Relaxed surfaces of PbCN2 (Pnma)

Miller indices refer to the conventional cell with roughly a = 5.5 Å, b = 3.9 Å, c = 12.0 Å. A slab's termination, or an adsorbate's site, needn't be the most stable one. Unless it was free, the lattice is the bulk crystal's, which may come from another functional.

A (010) slab (12 C, 24 N and 12 Pb atoms), relaxed in r2SCAN+rVV10:
48
Lattice="5.5354 0 0 0 11.7138 0 0 0 23.9959" pbc="T T F"
N 3.794 6.522 7.201
N 1.026 11.049 7.201
C 4.878 7.116 7.336
C 2.11 10.455 7.336
Pb 0.711 1.535 7.371
Pb 3.478 4.322 7.371
N 0.334 7.796 7.473
N 3.102 9.775 7.473
Pb 2.227 7.543 8.837
Pb 4.994 10.027 8.837
N 4.626 0.829 8.896
C 3.469 1.262 8.946
C 0.702 4.594 8.946
N 1.858 5.028 8.896
N 2.34 1.717 9.043
N 5.108 4.14 9.043
N 0.444 7.637 11
N 3.212 9.934 11
C 4.914 7.057 11.102
C 2.146 10.514 11.102
N 3.793 6.533 11.189
N 1.026 11.037 11.189
Pb 0.629 1.628 11.251
Pb 3.397 4.229 11.251
Pb 2.139 7.485 12.745
Pb 4.906 10.086 12.745
N 4.51 0.676 12.807
N 1.742 5.18 12.807
C 3.389 1.2 12.894
C 0.621 4.657 12.894
N 2.324 1.78 12.995
N 5.091 4.077 12.995
N 0.427 7.574 14.953
N 3.195 9.997 14.953
N 3.678 6.686 15.1
C 4.834 7.119 15.05
C 2.066 10.451 15.05
N 0.91 10.885 15.1
Pb 0.541 1.686 15.159
Pb 3.309 4.17 15.159
N 2.434 1.939 16.523
N 5.201 3.918 16.523
Pb 2.057 7.392 16.625
Pb 4.825 10.179 16.625
C 3.425 1.259 16.659
C 0.658 4.598 16.659
N 4.509 0.665 16.795
N 1.741 5.192 16.795

A (010) slab (12 C, 24 N and 12 Pb atoms), relaxed in r2SCAN+rVV10 with the first 24 atoms held:
48
Lattice="5.5354 0 0 0 11.7138 0 0 0 25.911" pbc="T T F"
N 4.581 0.712 11.04
C 3.424 1.165 11.04
N 2.318 1.669 11.04
N 5.086 4.188 11.04
C 0.657 4.691 11.04
N 1.814 5.145 11.04
Pb 2.16 7.471 11.04
Pb 4.928 10.1 11.04
Pb 0.607 1.614 12.956
Pb 3.375 4.243 12.956
N 3.722 6.569 12.956
C 4.879 7.022 12.956
N 0.449 7.526 12.956
N 3.217 10.045 12.956
C 2.111 10.548 12.956
N 0.954 11.002 12.956
N 4.581 0.712 14.871
C 3.424 1.165 14.871
N 2.318 1.669 14.871
N 5.086 4.188 14.871
C 0.657 4.691 14.871
N 1.814 5.145 14.871
Pb 2.16 7.471 14.871
Pb 4.928 10.1 14.871
N 4.714 0.48 7.266
C 3.574 0.987 7.322
N 2.502 1.537 7.347
Pb 5.043 9.93 7.438
Pb 0.706 1.541 8.822
C 2.185 10.426 9.03
N 1.023 10.87 9.034
N 3.302 9.961 9.059
Pb 3.389 4.324 9.344
N 3.754 6.53 9.299
C 4.845 7.129 9.277
N 0.323 7.797 9.256
Pb 0.621 1.533 16.567
C 2.077 10.442 16.634
N 0.986 11.041 16.613
N 3.09 9.773 16.655
N 3.791 6.7 16.877
C 4.953 7.145 16.881
N 0.535 7.61 16.852
Pb 3.474 4.316 17.089
Pb 2.276 7.64 18.473
N 5.269 4.32 18.564
C 0.806 4.87 18.589
N 1.947 5.377 18.645

A (010) slab (20 C, 40 N and 20 Pb atoms), relaxed in r2SCAN+rVV10 with the first 32 atoms held:
80
Lattice="5.5354 0 0 0 11.7138 0 0 0 31.6566" pbc="T T F"
N 4.581 0.712 12.956
C 3.424 1.165 12.956
N 2.318 1.669 12.956
N 5.086 4.188 12.956
C 0.657 4.691 12.956
N 1.814 5.145 12.956
Pb 2.16 7.471 12.956
Pb 4.928 10.1 12.956
Pb 0.607 1.614 14.871
Pb 3.375 4.243 14.871
N 3.722 6.569 14.871
C 4.879 7.022 14.871
N 0.449 7.526 14.871
N 3.217 10.045 14.871
C 2.111 10.548 14.871
N 0.954 11.002 14.871
N 4.581 0.712 16.786
C 3.424 1.165 16.786
N 2.318 1.669 16.786
N 5.086 4.188 16.786
C 0.657 4.691 16.786
N 1.814 5.145 16.786
Pb 2.16 7.471 16.786
Pb 4.928 10.1 16.786
Pb 0.607 1.614 18.701
Pb 3.375 4.243 18.701
N 3.722 6.569 18.701
C 4.879 7.022 18.701
N 0.449 7.526 18.701
N 3.217 10.045 18.701
C 2.111 10.548 18.701
N 0.954 11.002 18.701
N 3.661 6.55 7.215
N 0.893 11.02 7.215
Pb 0.601 1.491 7.332
Pb 3.369 4.366 7.332
C 4.747 7.123 7.418
C 1.979 10.448 7.418
N 0.203 7.781 7.625
N 2.971 9.79 7.625
N 4.555 0.864 8.954
C 3.388 1.269 8.957
N 2.246 1.7 9.005
N 5.014 4.157 9.005
C 0.62 4.588 8.957
N 1.787 4.993 8.954
Pb 2.134 7.554 8.975
Pb 4.902 10.016 8.975
Pb 0.613 1.579 11.125
Pb 3.38 4.278 11.125
N 3.741 6.531 11.12
C 4.891 7.007 11.112
N 0.445 7.542 11.098
N 3.213 10.028 11.098
C 2.123 10.564 11.112
N 0.973 11.04 11.12
N 4.562 0.674 20.536
C 3.412 1.15 20.544
C 0.644 4.707 20.544
N 1.795 5.183 20.536
Pb 2.155 7.436 20.532
Pb 4.923 10.134 20.532
N 2.323 1.685 20.558
N 5.091 4.172 20.558
Pb 0.633 1.698 22.682
Pb 3.401 4.159 22.682
N 3.748 6.721 22.703
C 4.915 7.126 22.7
N 0.521 7.557 22.652
N 3.289 10.014 22.652
C 2.147 10.444 22.7
N 0.98 10.849 22.703
N 2.565 1.924 24.032
N 5.332 3.933 24.032
C 3.556 1.266 24.239
C 0.788 4.591 24.239
Pb 2.166 7.348 24.325
Pb 4.934 10.223 24.325
N 4.642 0.694 24.442
N 1.875 5.163 24.442
